Relaxed structures: Fm-3m Cs2TeBr6(100) on P4/nmm Ba2OTe(001)

2 cells of Cs2TeBr6(100) on 5 of Ba2OTe(001), with [010] along [120]; the film is strained by +3.6% and +3.6% in the plane and −3.6% along its normal. The learned potential PET-MAD placed the film on the substrate, for up to three pairs of terminations. DFT then relaxed up to 6 Å on each side of the interface, with the rest of the substrate held and the rest of the film rigid, and the same atoms of each slab alone.

The interface (40 Ba, 48 Br, 16 Cs, 20 O and 28 Te atoms), relaxed in r2SCAN+rVV10:
152
Lattice="5.0417 10.0835 0 -10.0835 5.0417 0 0 0 53.76" pbc="T T F"
Ba -5.038 2.524 6.574
Ba 0.003 2.524 6.574
Ba -5.038 7.565 6.574
Ba 0.003 7.565 6.574
Ba -5.038 12.607 6.574
Te -7.561 5.045 6.896
Te -2.519 5.045 6.896
Te 2.523 5.045 6.896
Te -2.519 10.087 6.896
Te 2.523 10.087 6.896
O -5.037 2.526 8.954
O 0.005 2.526 8.954
O -5.037 7.567 8.954
O 0.005 7.567 8.954
O -5.037 12.609 8.954
Ba -2.528 2.521 9.856
Ba -5.048 5.042 9.86
Ba -0.006 5.042 9.86
Ba -7.57 7.563 9.856
Ba -2.528 7.563 9.856
Ba 2.514 7.563 9.856
Ba -5.048 10.083 9.86
Ba -0.006 10.083 9.86
Ba 5.036 10.083 9.86
Ba -2.528 12.605 9.856
O -7.563 5.042 10.737
O -2.521 5.042 10.737
O 2.521 5.042 10.737
O -2.521 10.084 10.737
O 2.521 10.084 10.737
Te -5.042 2.521 12.821
Te 0 2.521 12.821
Te -5.042 7.563 12.821
Te 0 7.563 12.821
Te -5.042 12.604 12.821
Ba -7.563 5.042 13.175
Ba -2.521 5.042 13.175
Ba 2.521 5.042 13.175
Ba -2.521 10.084 13.175
Ba 2.521 10.084 13.175
Ba -5.042 2.521 16.49
Ba 0 2.521 16.49
Ba -5.042 7.563 16.49
Ba 0 7.563 16.49
Ba -5.042 12.604 16.49
Te -7.563 5.042 16.844
Te -2.521 5.042 16.844
Te 2.521 5.042 16.844
Te -2.521 10.084 16.844
Te 2.521 10.084 16.844
O -5.042 2.521 18.928
O 0 2.521 18.928
O -5.042 7.563 18.928
O 0 7.563 18.928
O -5.042 12.604 18.928
Ba -0.001 0.001 19.775
Ba -2.517 2.559 19.829
Ba -0.002 5.046 19.828
Ba -7.57 7.555 19.825
Ba -2.522 7.564 19.837
Ba 2.526 7.574 19.824
Ba -5.043 10.081 19.829
Ba -2.527 12.569 19.83
Ba -5.051 5.04 19.859
Ba 0.005 10.087 19.86
O -7.588 4.999 20.712
O 2.519 5.045 20.708
O 2.543 10.13 20.712
O -2.524 5.08 20.779
O -2.523 10.049 20.78
Te 0.035 2.585 22.692
Te -5.081 12.548 22.696
Te -5.044 2.522 22.847
Te -5.139 7.513 22.785
Te 0.089 7.617 22.788
Ba -7.675 4.957 23.083
Ba 2.518 5.046 23.082
Ba 2.63 10.174 23.083
Ba -2.496 5.076 23.186
Ba -2.553 10.055 23.188
Br -0.013 0.021 25.833
Br -2.544 7.587 25.928
Cs -6.198 6.554 26.483
Cs 1.1 8.634 26.481
Te -0.034 0.058 28.585
Br 1.151 2.523 28.64
Br -7.648 3.94 28.631
Br 2.539 11.303 28.583
Te -2.557 7.627 28.74
Br 3.82 7.68 28.673
Br -1.314 10.049 28.712
Br -3.801 5.203 28.764
Br -0.147 6.35 28.826
Br -4.969 8.904 28.78
Br -5.079 2.579 31.187
Br 2.484 5.102 31.192
Br -0.045 0.078 31.3
Cs -1.314 3.773 31.253
Cs -6.383 6.373 31.317
Cs 1.265 8.902 31.314
Cs -3.8 11.47 31.252
Br -2.565 7.652 31.401
Br -2.626 1.39 33.898
Te -5.081 2.586 33.898
Br 1.279 2.654 33.898
Br -7.532 3.789 33.898
Br -3.878 5.04 33.896
Te 2.481 5.107 33.898
Br 0.03 6.31 33.898
Br 3.684 7.561 33.896
Br -5.146 8.953 33.898
Br -1.242 10.217 33.898
Br -0.038 0.065 36.44
Br -2.559 7.628 36.44
Cs -1.299 3.849 36.52
Cs -6.34 6.367 36.52
Cs 1.222 8.888 36.52
Cs -3.819 11.412 36.52
Br -5.079 2.588 36.601
Br 2.483 5.109 36.601
Te -0.04 0.065 39.142
Br -2.491 1.268 39.142
Br 1.164 2.519 39.14
Br -7.667 3.911 39.142
Br -3.762 5.175 39.142
Br -0.105 6.432 39.142
Te -2.56 7.628 39.142
Br 3.8 7.696 39.142
Br -5.011 8.831 39.142
Br -1.357 10.082 39.14
Cs -1.293 3.84 41.726
Cs -3.814 11.403 41.726
Br -5.074 2.586 41.755
Br 2.489 5.106 41.755
Cs -6.332 6.364 41.82
Cs 1.23 8.885 41.82
Br -0.039 0.067 41.855
Br -2.56 7.63 41.855
Br -2.631 1.388 44.396
Br 1.256 2.673 44.398
Br -7.523 3.783 44.398
Br -3.845 5.014 44.4
Br 0.04 6.304 44.398
Br 3.718 7.535 44.4
Br -5.152 8.95 44.396
Br -1.264 10.236 44.398
Te -5.078 2.586 44.453
Te 2.485 5.107 44.453
Cs -1.292 3.837 46.688
Cs -3.813 11.4 46.688
Br -5.078 2.589 47.19
Br 2.485 5.11 47.19

The strained slab of Fm-3m Cs2TeBr6(100) alone (48 Br, 16 Cs and 8 Te atoms), relaxed in r2SCAN+rVV10:
72
Lattice="5.0417 10.0835 0 -10.0835 5.0417 0 0 0 34.56" pbc="T T F"
Br -0.047 0.064 6.607
Br -2.532 7.641 6.617
Cs -6.321 6.362 7.11
Cs 1.216 8.878 7.113
Te -0.041 0.074 9.342
Br -2.483 1.275 9.398
Br 1.196 2.501 9.385
Br -7.678 3.915 9.401
Br -3.784 5.203 9.409
Br -0.111 6.437 9.424
Te -2.554 7.638 9.355
Br 3.768 7.727 9.414
Br -4.999 8.837 9.396
Br -1.32 10.065 9.409
Br 2.482 5.112 11.949
Br -0.033 0.086 12.044
Br -5.084 2.598 11.95
Cs -1.291 3.844 11.977
Cs -3.809 11.42 11.976
Cs -6.336 6.376 12.072
Br -2.564 7.639 12.053
Cs 1.234 8.897 12.081
Br -2.628 1.401 14.661
Te -5.083 2.596 14.661
Br 1.277 2.665 14.661
Br -7.535 3.799 14.661
Br -3.88 5.05 14.659
Te 2.479 5.117 14.661
Br 0.028 6.32 14.661
Br 3.682 7.571 14.659
Br -5.149 8.963 14.661
Br -1.244 10.227 14.661
Br -0.04 0.075 17.203
Br -2.561 7.638 17.203
Cs -1.301 3.859 17.283
Cs -6.343 6.377 17.282
Cs 1.22 8.898 17.282
Cs -3.822 11.422 17.283
Br -5.081 2.598 17.364
Br 2.481 5.119 17.364
Te -0.042 0.076 19.905
Br -2.493 1.278 19.905
Br 1.161 2.53 19.903
Br -7.67 3.922 19.905
Br -3.765 5.186 19.905
Br -0.107 6.442 19.905
Te -2.563 7.638 19.905
Br 3.798 7.706 19.905
Br -5.014 8.841 19.905
Br -1.359 10.092 19.903
Br -5.076 2.596 22.517
Cs -1.295 3.85 22.489
Br 2.486 5.117 22.517
Cs -3.816 11.413 22.489
Br -0.041 0.077 22.618
Cs -6.335 6.375 22.583
Br -2.562 7.64 22.618
Cs 1.228 8.896 22.583
Br -2.634 1.398 25.159
Te -5.08 2.596 25.216
Br 1.254 2.684 25.161
Br -7.525 3.793 25.161
Br -3.847 5.025 25.163
Te 2.482 5.117 25.216
Br 0.038 6.314 25.161
Br 3.716 7.546 25.163
Br -5.154 8.961 25.159
Br -1.267 10.246 25.161
Cs -1.294 3.848 27.451
Cs -3.815 11.41 27.451
Br -5.08 2.599 27.953
Br 2.483 5.12 27.953
